Relaxed structures: Ba3Sr2Sb3

In Ba3Sr2Sb3, one Sr atom in 12 was replaced by Ca or Y. All runs used one cell of 48 atoms, in which the atoms and the lattice relaxed.

Ba3Sr2Sb3 (started in P63/mcm), relaxed in SOGGA11 (VASP):
{"group": "P-31m", "cell": {"a": 10.126, "c": 7.954}, "sites": [["Ba", "6k", 0, 0.2627, 0.2501], ["Sb", "6k", 0, 0.3916, 0.7499], ["Sr", "2c", "1/3", "2/3", 0], ["Sr", "2d", "1/3", "2/3", 0.5]]}

Ba3Sr2Sb3 (started in P63/mcm), relaxed in HSE06 (our DFT code):
{"group": "P-31m", "cell": {"a": 9.926, "c": 7.606}, "sites": [["Ba", "6k", 0, 0.2596, 0.2499], ["Sb", "6k", 0, 0.392, 0.75], ["Sr", "2c", "1/3", "2/3", 0], ["Sr", "2d", "1/3", "2/3", 0.5]]}

Ca substituting for Sr in Ba3Sr2Sb3 (P63/mcm), 1 in 12, relaxed in r2SCAN (our DFT code):
{"group": "R32", "cell": {"a": 17.194, "c": 22.767}, "sites": [["Ba", "18f", 0.0855, 0.8389, 0.7497], ["Ba", "18f", 0.0861, 0.5797, 0.7499], ["Ba", "18f", 0.0869, 0.8406, 0.4181], ["Ca", "3b", 0, 0, 0.5], ["Sb", "18f", 0.0714, 0.2025, 0.2503], ["Sb", "18f", 0.0722, 0.2012, 0.5815], ["Sb", "18f", 0.0725, 0.203, 0.9169], ["Sr", "3a", 0, 0, 0], ["Sr", "6c", 0, 0, 0.1672], ["Sr", "6c", 0, 0, 0.3351], ["Sr", "9d", 0, 0.3344, 0], ["Sr", "9e", 0, 0.335, 0.5]]}

Ca substituting for Sr in Ba3Sr2Sb3 (P63/mcm), 1 in 12, relaxed in PBEsol (our DFT code):
{"group": "R32", "cell": {"a": 16.971, "c": 22.187}, "sites": [["Ba", "18f", 0.0861, 0.8398, 0.7497], ["Ba", "18f", 0.0864, 0.5794, 0.75], ["Ba", "18f", 0.0871, 0.8411, 0.4178], ["Ca", "3b", 0, 0, 0.5], ["Sb", "18f", 0.0719, 0.2027, 0.2503], ["Sb", "18f", 0.0724, 0.2014, 0.5815], ["Sb", "18f", 0.0728, 0.2031, 0.9169], ["Sr", "3a", 0, 0, 0], ["Sr", "6c", 0, 0, 0.1672], ["Sr", "6c", 0, 0, 0.3351], ["Sr", "9d", 0, 0.3342, 0], ["Sr", "9e", 0, 0.3347, 0.5]]}

Ca substituting for Sr in Ba3Sr2Sb3 (P63/mcm), 1 in 12, relaxed in SOGGA11 (VASP):
{"group": "R32", "cell": {"a": 17.519, "c": 23.764}, "sites": [["Ba", "18f", 0.0863, 0.8409, 0.7495], ["Ba", "18f", 0.0874, 0.5784, 0.7497], ["Ba", "18f", 0.0882, 0.8432, 0.4191], ["Ca", "3b", 0, 0, 0.5], ["Sb", "18f", 0.0713, 0.2026, 0.2501], ["Sb", "18f", 0.0725, 0.2013, 0.5809], ["Sb", "18f", 0.073, 0.2033, 0.9172], ["Sr", "3a", 0, 0, 0], ["Sr", "6c", 0, 0, 0.1672], ["Sr", "6c", 0, 0, 0.3353], ["Sr", "9d", 0, 0.335, 0], ["Sr", "9e", 0, 0.3358, 0.5]]}

Ca substituting for Sr in Ba3Sr2Sb3 (P63/mcm), 1 in 12, relaxed in HSE06 (our DFT code):
{"group": "R32", "cell": {"a": 17.175, "c": 22.748}, "sites": [["Ba", "18f", 0.0856, 0.8391, 0.7497], ["Ba", "18f", 0.0862, 0.5798, 0.75], ["Ba", "18f", 0.0869, 0.8406, 0.4181], ["Ca", "3b", 0, 0, 0.5], ["Sb", "18f", 0.0714, 0.2025, 0.2503], ["Sb", "18f", 0.0721, 0.2013, 0.5815], ["Sb", "18f", 0.0724, 0.203, 0.9169], ["Sr", "3a", 0, 0, 0], ["Sr", "6c", 0, 0, 0.1672], ["Sr", "6c", 0, 0, 0.3351], ["Sr", "9d", 0, 0.3344, 0], ["Sr", "9e", 0, 0.3349, 0.5]]}

Y substituting for Sr in Ba3Sr2Sb3 (P63/mcm), 1 in 12, relaxed in r2SCAN (our DFT code):
{"group": "R32", "cell": {"a": 17.144, "c": 22.799}, "sites": [["Ba", "18f", 0.083, 0.836, 0.7506], ["Ba", "18f", 0.0839, 0.5792, 0.749], ["Ba", "18f", 0.0845, 0.5791, 0.0846], ["Sb", "18f", 0.0686, 0.2014, 0.2507], ["Sb", "18f", 0.0702, 0.1948, 0.5779], ["Sb", "18f", 0.0723, 0.2029, 0.9174], ["Sr", "3a", 0, 0, 0], ["Sr", "6c", 0, 0, 0.1669], ["Sr", "6c", 0, 0, 0.3348], ["Sr", "9d", 0, 0.3349, 0], ["Sr", "9e", 0, 0.3366, 0.5], ["Y", "3b", 0, 0, 0.5]]}

Y substituting for Sr in Ba3Sr2Sb3 (P63/mcm), 1 in 12, relaxed in PBEsol (our DFT code):
{"group": "R32", "cell": {"a": 16.936, "c": 22.165}, "sites": [["Ba", "18f", 0.0842, 0.8378, 0.7504], ["Ba", "18f", 0.0846, 0.5781, 0.7491], ["Ba", "18f", 0.0853, 0.5787, 0.0844], ["Sb", "18f", 0.0698, 0.2017, 0.2507], ["Sb", "18f", 0.071, 0.1958, 0.5779], ["Sb", "18f", 0.0733, 0.2031, 0.9173], ["Sr", "3a", 0, 0, 0], ["Sr", "6c", 0, 0, 0.1671], ["Sr", "6c", 0, 0, 0.3351], ["Sr", "9d", 0, 0.3348, 0], ["Sr", "9e", 0, 0.336, 0.5], ["Y", "3b", 0, 0, 0.5]]}

Y substituting for Sr in Ba3Sr2Sb3 (P63/mcm), 1 in 12, relaxed in SOGGA11 (VASP):
{"group": "R32", "cell": {"a": 17.47, "c": 23.773}, "sites": [["Ba", "18f", 0.084, 0.8387, 0.7506], ["Ba", "18f", 0.0854, 0.5773, 0.7486], ["Ba", "18f", 0.0866, 0.5776, 0.0867], ["Sb", "18f", 0.0688, 0.2015, 0.2504], ["Sb", "18f", 0.0709, 0.1939, 0.5758], ["Sb", "18f", 0.0733, 0.2036, 0.9178], ["Sr", "3a", 0, 0, 0], ["Sr", "6c", 0, 0, 0.1671], ["Sr", "6c", 0, 0, 0.3359], ["Sr", "9d", 0, 0.3363, 0], ["Sr", "9e", 0, 0.3374, 0.5], ["Y", "3b", 0, 0, 0.5]]}

Y substituting for Sr in Ba3Sr2Sb3 (P63/mcm), 1 in 12, relaxed in HSE06 (our DFT code):
{"group": "R32", "cell": {"a": 17.123, "c": 22.79}, "sites": [["Ba", "18f", 0.0831, 0.836, 0.7507], ["Ba", "18f", 0.0839, 0.5793, 0.7491], ["Ba", "18f", 0.0845, 0.5791, 0.0847], ["Sb", "18f", 0.0685, 0.2014, 0.2507], ["Sb", "18f", 0.07, 0.1942, 0.5776], ["Sb", "18f", 0.072, 0.2029, 0.9174], ["Sr", "3a", 0, 0, 0], ["Sr", "6c", 0, 0, 0.1669], ["Sr", "6c", 0, 0, 0.3348], ["Sr", "9d", 0, 0.3349, 0], ["Sr", "9e", 0, 0.3366, 0.5], ["Y", "3b", 0, 0, 0.5]]}
